Relaxed structures: Pm-3m KMgF3(110) on I-42d ZnCN2(110)

3 cells of KMgF3(110) on 2 of ZnCN2(110), with [1-10] along [001]; the film is strained by +3.7% and −2.5% in the plane and −0.1% along its normal. The learned potential PET-MAD placed the film on the substrate, for up to three pairs of terminations. DFT then relaxed up to 6 Å on each side of the interface, with the rest of the substrate held and the rest of the film rigid, and the same atoms of each slab alone.

The strained slab of Pm-3m KMgF3(110) alone (63 F, 21 K and 21 Mg atoms), relaxed in r2SCAN+rVV10:
105
Lattice="5.4492 0 0 0 12.2934 0 0 0 33.6" pbc="T T F"
F 0.573 1.249 7.224
F 0.573 5.347 7.224
F 0.573 9.444 7.224
K 1.754 3.298 8.191
K 1.754 7.396 8.191
K 1.754 11.494 8.191
F 4.447 3.297 8.421
F 4.447 7.395 8.421
F 4.447 11.493 8.421
Mg 4.665 1.249 8.488
Mg 4.665 5.346 8.488
Mg 4.665 9.444 8.488
F 3.071 1.248 9.587
F 3.071 5.346 9.587
F 3.071 9.444 9.587
F 0.374 1.248 9.993
F 0.374 5.346 9.993
F 0.374 9.443 9.993
Mg 1.901 1.248 11.182
F 1.917 3.297 11.191
K 4.618 3.296 11.237
Mg 1.901 5.346 11.182
F 1.917 7.395 11.191
K 4.618 7.394 11.237
Mg 1.901 9.444 11.182
F 1.917 11.492 11.191
K 4.618 11.492 11.237
F 3.33 1.248 12.532
F 3.33 5.345 12.532
F 3.33 9.443 12.532
F 0.613 1.248 12.666
F 0.613 5.345 12.666
F 0.613 9.443 12.666
Mg 4.641 1.247 14.001
K 1.916 3.296 14.001
F 4.641 3.296 14.001
Mg 4.641 5.345 14.001
K 1.916 7.394 14.001
F 4.641 7.394 14.001
Mg 4.641 9.443 14.001
K 1.916 11.492 14.001
F 4.641 11.492 14.001
F 0.554 1.247 15.397
F 3.278 1.247 15.397
F 0.554 5.345 15.397
F 3.278 5.345 15.397
F 0.554 9.443 15.397
F 3.278 9.443 15.397
Mg 1.916 1.247 16.793
F 1.916 3.296 16.793
K 4.641 3.296 16.793
Mg 1.916 5.345 16.793
F 1.916 7.394 16.793
K 4.641 7.394 16.793
Mg 1.916 9.443 16.793
F 1.916 11.492 16.793
K 4.641 11.492 16.793
F 0.554 1.247 18.189
F 3.278 1.247 18.189
F 0.554 5.345 18.189
F 3.278 5.345 18.189
F 0.554 9.443 18.189
F 3.278 9.443 18.189
Mg 4.641 1.247 19.585
K 1.916 3.296 19.585
F 4.641 3.296 19.585
Mg 4.641 5.345 19.585
K 1.916 7.394 19.585
F 4.641 7.394 19.585
Mg 4.641 9.443 19.585
K 1.916 11.492 19.585
F 4.641 11.492 19.585
F 0.554 1.247 20.981
F 3.278 1.247 20.981
F 0.554 5.345 20.981
F 3.278 5.345 20.981
F 0.554 9.443 20.981
F 3.278 9.443 20.981
Mg 1.907 1.248 22.395
F 1.923 3.296 22.386
K 4.618 3.294 22.351
Mg 1.907 5.346 22.395
F 1.923 7.394 22.386
K 4.618 7.392 22.351
Mg 1.907 9.444 22.395
F 1.923 11.492 22.386
K 4.618 11.49 22.351
F 0.414 1.247 23.627
F 0.414 5.345 23.627
F 0.414 9.443 23.627
F 3.102 1.248 23.967
F 3.102 5.346 23.967
F 3.102 9.444 23.967
Mg 4.671 1.248 25.098
Mg 4.671 5.346 25.098
Mg 4.671 9.443 25.098
F 4.444 3.298 25.175
F 4.444 7.396 25.175
F 4.444 11.493 25.175
K 1.754 3.299 25.389
K 1.754 7.397 25.389
K 1.754 11.495 25.389
F 0.554 1.249 26.394
F 0.554 5.346 26.394
F 0.554 9.444 26.394
